Relaxed structures: Pmc21 InGaN2(110) [wurtzite (10-10)] on P42/mmc PtS(101)

2 cells of InGaN2(110) on 3 of PtS(101), with [1-10] along [10-1]; the film is strained by +4.5% and −4.3% in the plane and −0.4% along its normal. The learned potential PET-MAD placed the film on the substrate, for up to three pairs of terminations. DFT then relaxed up to 6 Å on each side of the interface, with the rest of the substrate held and the rest of the film rigid, and the same atoms of each slab alone.

The strained slab of Pmc21 InGaN2(110) [wurtzite (10-10)] alone (32 Ga, 32 In and 64 N atoms), relaxed in r2SCAN+rVV10:
128
Lattice="0 7.0396 0 -10.4293 0 0 0 0 34.56" pbc="T T F"
N -7.144 6.036 6.726
N -1.929 6.036 6.726
In -5.29 2.699 6.835
In -0.076 2.699 6.835
N -7.356 2.769 6.836
N -2.141 2.769 6.836
Ga -5.365 6.151 7.069
Ga -0.151 6.151 7.069
In -7.793 0.82 7.55
In -2.578 0.82 7.55
N -9.729 4.535 7.557
Ga -7.799 4.474 7.594
N -4.514 4.535 7.557
Ga -2.584 4.474 7.594
N -9.936 0.805 7.697
N -4.721 0.805 7.697
N -7.163 0.742 9.646
N -1.948 0.742 9.646
Ga -5.252 0.852 9.643
Ga -0.037 0.852 9.643
In -10.418 4.428 9.635
In -5.204 4.428 9.635
N -7.361 4.522 9.596
N -2.147 4.522 9.597
N -9.762 6.284 10.449
N -4.547 6.284 10.449
In -7.79 2.588 10.499
In -2.576 2.588 10.499
Ga -7.834 6.202 10.523
Ga -2.619 6.202 10.523
N -9.957 2.529 10.559
N -4.742 2.529 10.559
N -7.157 2.495 12.545
N -1.943 2.495 12.545
Ga -5.236 2.582 12.479
Ga -0.021 2.582 12.479
In -10.424 6.186 12.476
N -7.37 6.244 12.451
In -5.209 6.186 12.476
N -2.156 6.244 12.451
N -9.765 0.986 13.345
N -4.551 0.986 13.345
Ga -7.843 0.899 13.411
Ga -2.629 0.899 13.411
N -9.979 4.275 13.44
In -7.818 4.334 13.414
N -4.764 4.275 13.44
In -2.603 4.334 13.414
N -7.37 0.936 15.341
N -2.156 0.936 15.341
In -10.424 0.878 15.367
In -5.209 0.878 15.367
N -7.157 4.227 15.435
N -1.943 4.227 15.435
Ga -5.236 4.314 15.369
Ga -0.021 4.314 15.369
N -9.765 2.718 16.235
N -4.551 2.718 16.235
Ga -7.843 2.631 16.301
Ga -2.629 2.631 16.301
N -9.979 6.007 16.329
N -4.764 6.007 16.329
In -7.818 6.066 16.304
In -2.603 6.066 16.304
N -7.37 2.668 18.231
N -2.156 2.668 18.231
In -10.424 2.611 18.257
In -5.209 2.611 18.257
N -7.157 5.959 18.325
Ga -5.236 6.046 18.259
N -1.943 5.959 18.325
Ga -0.021 6.046 18.259
N -9.765 4.45 19.125
N -4.551 4.45 19.125
N -9.979 0.699 19.22
N -4.764 0.699 19.22
In -7.818 0.758 19.194
In -2.603 0.758 19.194
Ga -7.843 4.364 19.191
Ga -2.629 4.364 19.191
Ga -5.236 0.738 21.149
Ga -0.021 0.738 21.149
In -10.424 4.343 21.147
In -5.209 4.343 21.147
N -7.37 4.4 21.121
N -2.156 4.4 21.121
N -7.157 0.651 21.215
N -1.943 0.651 21.215
N -9.765 6.183 22.015
N -4.551 6.183 22.015
N -9.979 2.432 22.11
N -4.764 2.432 22.11
In -7.818 2.49 22.084
In -2.603 2.49 22.084
Ga -7.843 6.096 22.081
Ga -2.629 6.096 22.081
Ga -5.223 2.48 24.035
Ga -0.009 2.48 24.035
N -7.352 6.152 24.005
N -2.137 6.152 24.005
N -7.152 2.399 24.11
N -1.938 2.399 24.11
In -10.401 6.091 24.061
In -5.186 6.091 24.061
Ga -7.856 0.792 24.914
Ga -2.641 0.792 24.914
N -9.767 0.898 24.917
N -4.553 0.898 24.917
In -7.813 4.253 24.922
In -2.598 4.253 24.922
N -9.973 4.159 24.968
N -4.758 4.159 24.968
N -7.323 0.844 26.866
N -2.108 0.844 26.866
In -10.393 0.821 27.009
In -5.178 0.821 27.009
N -7.119 4.141 27.009
N -1.904 4.141 27.009
Ga -10.402 4.206 26.962
Ga -5.187 4.206 26.962
Ga -7.966 2.53 27.499
Ga -2.751 2.53 27.499
N -9.963 5.912 27.732
N -4.748 5.912 27.732
In -7.898 5.983 27.712
In -2.683 5.983 27.712
N -9.744 2.646 27.837
N -4.529 2.646 27.837
